Relaxed point defects in SiBLiO4 (C2221)

Each is one defect in a periodic cell, named by the atoms that it adds and removes. Nearby atoms may have rearranged, and its site needn't be the most stable one. Unless it was free, the lattice is the bulk crystal's, which may come from another functional.

One Si vacancy (B20Li20O80Si19), relaxed in r2SCAN:
139
Lattice="9.6103 -3.3176 0 3.2034 9.9528 0 16.0171 9.9528 12.4349" pbc="T T T"
Si 6.79 0.045 0.015
Si 10.025 3.254 0.017
Li 6.218 3.522 0.009
O 9.736 -2.856 0.149
Li 3.396 7.227 0.076
O 1.337 1.361 0.191
O 7.801 7.884 0.306
O 7.837 1.242 0.402
O 4.563 4.557 0.376
O 11.05 4.492 0.469
O 5.909 -0.308 1.326
O 2.69 2.928 1.275
O 5.993 6.186 1.336
O 9.152 2.999 1.368
B 11.148 -1.248 1.504
B 4.815 5.388 1.542
B 7.979 8.709 1.478
B 8 2.088 1.559
B 10.923 5.147 1.668
O 9.935 -0.489 1.813
O 6.76 2.835 1.796
O 13.195 2.888 1.795
O 10.012 6.16 1.776
O 6.743 9.445 1.77
O 14.613 7.82 2.65
O 8.266 7.874 2.69
O 8.278 1.308 2.796
O 5.009 4.552 2.757
O 11.63 4.771 2.768
Li 6.411 7.149 3.028
Li 12.792 0.51 3.091
Si 6.348 3.709 3.109
Si 12.864 3.732 3.126
Si 9.576 7.045 3.118
Si 15.978 7.016 3.069
Si 12.792 10.358 3.124
Li 9.551 10.539 3.091
Li 9.321 3.509 3.231
Li 12.893 7.461 3.437
O 10.923 1.258 3.493
O 7.703 4.529 3.489
O 14.18 4.576 3.517
O 10.915 7.886 3.475
O 7.676 11.224 3.451
O 12.405 2.868 4.421
O 9.208 6.128 4.403
O 15.622 6.189 4.431
O 12.435 9.425 4.42
O 9.195 12.759 4.42
B 11.192 2.074 4.69
B 7.964 5.367 4.661
B 14.42 5.397 4.705
B 11.16 8.7 4.682
B 17.56 8.691 4.664
O 10.053 2.978 4.916
O 16.451 2.962 4.853
O 13.278 6.304 4.943
O 10.058 9.625 4.884
O 16.438 9.604 4.894
O 17.777 7.846 5.847
O 8.175 4.544 5.86
O 14.626 4.555 5.886
O 11.365 7.854 5.857
O 14.609 11.201 5.872
Li 13.011 3.308 6.237
Si 15.611 3.287 6.202
Li 9.779 6.606 6.227
Li 16.21 6.614 6.229
Si 18.806 6.634 6.226
Li 19.388 9.922 6.23
Si 15.604 9.951 6.243
Si 12.391 6.64 6.263
Li 12.997 9.973 6.259
Si 12.39 13.274 6.25
O 11.382 5.403 6.596
O 17.805 5.388 6.57
O 14.57 8.737 6.594
O 11.401 12.022 6.586
O 17.794 12.014 6.558
O 19.692 6.964 7.545
O 19.722 13.525 7.506
O 13.237 7.009 7.59
O 16.482 10.265 7.563
O 13.247 13.618 7.574
B 17.589 4.536 7.756
B 14.4 7.898 7.789
B 20.815 7.887 7.8
B 17.604 11.186 7.771
B 14.393 14.516 7.789
O 18.873 3.837 8.031
O 15.619 7.108 8.001
O 18.844 10.436 8.025
O 15.612 13.726 8.006
O 12.456 10.46 8.063
O 17.272 5.316 8.928
O 17.354 12.024 8.939
O 14.197 8.717 8.985
O 20.572 8.727 8.965
O 23.766 12.016 8.975
Li 19.325 5.816 9.153
Si 15.996 6.225 9.329
Li 19.234 12.692 9.326
Si 16.017 12.855 9.325
Si 22.44 12.883 9.348
Li 22.423 9.412 9.352
Si 12.864 9.567 9.374
Si 19.247 9.58 9.362
Li 15.986 16.106 9.389
Li 16.107 9.255 9.489
O 21.17 5.36 9.709
O 14.71 11.971 9.724
O 21.104 12.031 9.685
O 17.845 15.378 9.732
O 17.954 8.719 9.791
O 16.378 13.75 10.625
O 22.825 13.773 10.644
O 19.655 17.08 10.598
O 22.892 7.079 10.721
O 19.61 10.484 10.665
O 22.112 16.627 10.725
B 17.844 7.658 10.812
B 20.843 11.236 10.902
B 17.614 14.512 10.892
B 24.031 14.588 10.949
B 24.054 7.941 10.975
O 21.983 10.327 11.102
O 18.752 13.605 11.071
O 25.179 13.643 11.174
O 15.687 10.408 11.258
O 23.829 8.782 12.104
O 26.987 11.95 12.119
O 20.676 12.096 12.064
O 23.778 15.416 12.091
O 21.209 17.98 12.201
Si 22.615 16.741 12.325
Li 18.662 9.789 12.386
Li 25.441 9.956 12.42
Si 19.609 13.275 12.405
Li 25.253 16.595 12.412
